Relaxed structures from a DFT study of a free-standing 0.74 nm thick (111) film of NiAl (Pm-3m); 9 atomic layers, both faces Al-terminated, with 7.1 H atoms/nm² adsorbed in an ordered layer on the top face

They can include metastable forms, forms that only their symmetry keeps from distorting, and reference structures, such as a clean host or a free molecule. Many lattices were held, and may come from another functional.

A film (5 Al, 1 H and 4 Ni atoms), relaxed in PBEsol:
10
Lattice="4.0469 0 0 2.0234 3.5047 0 0 0 21.6" pbc="T T F"
Al 2.042 1.174 7.543
Ni 4.065 2.343 8.336
Al 0.016 0.006 9.029
Ni 2.037 1.173 10.001
Al 4.06 2.342 10.718
Ni 0.011 0.006 11.58
Al 2.035 1.174 12.532
Ni 4.058 2.343 13.03
Al 0.012 0.006 14.092
H 6.035 3.499 15.688

A film (5 Al, 1 H and 4 Ni atoms), relaxed in PBEsol:
10
Lattice="4.0469 0 0 2.0234 3.5047 0 0 0 21.6" pbc="T T F"
Al 1.989 1.129 7.463
Ni 4.013 2.296 8.325
Al 6.039 3.463 9.028
Ni 1.997 1.123 9.906
Al 4.014 2.293 10.756
Ni 6.033 3.462 11.576
Al 1.994 1.122 12.386
Ni 4.052 2.277 13.311
Al 2.035 3.441 13.959
H 3.502 2.512 14.753

A film (5 Al, 1 H and 4 Ni atoms), relaxed in r2SCAN:
10
Lattice="4.0469 0 0 2.0234 3.5047 0 0 0 21.6" pbc="T T F"
Al 2.131 1.101 7.389
Ni 4.154 2.27 8.24
Al 2.131 3.441 8.939
Ni 2.131 1.111 9.828
Al 4.154 2.272 10.678
Ni 2.131 3.438 11.483
Al 2.131 1.11 12.304
Ni 4.154 2.317 13.246
Al 2.131 3.502 13.863
H 4.154 1.681 14.67
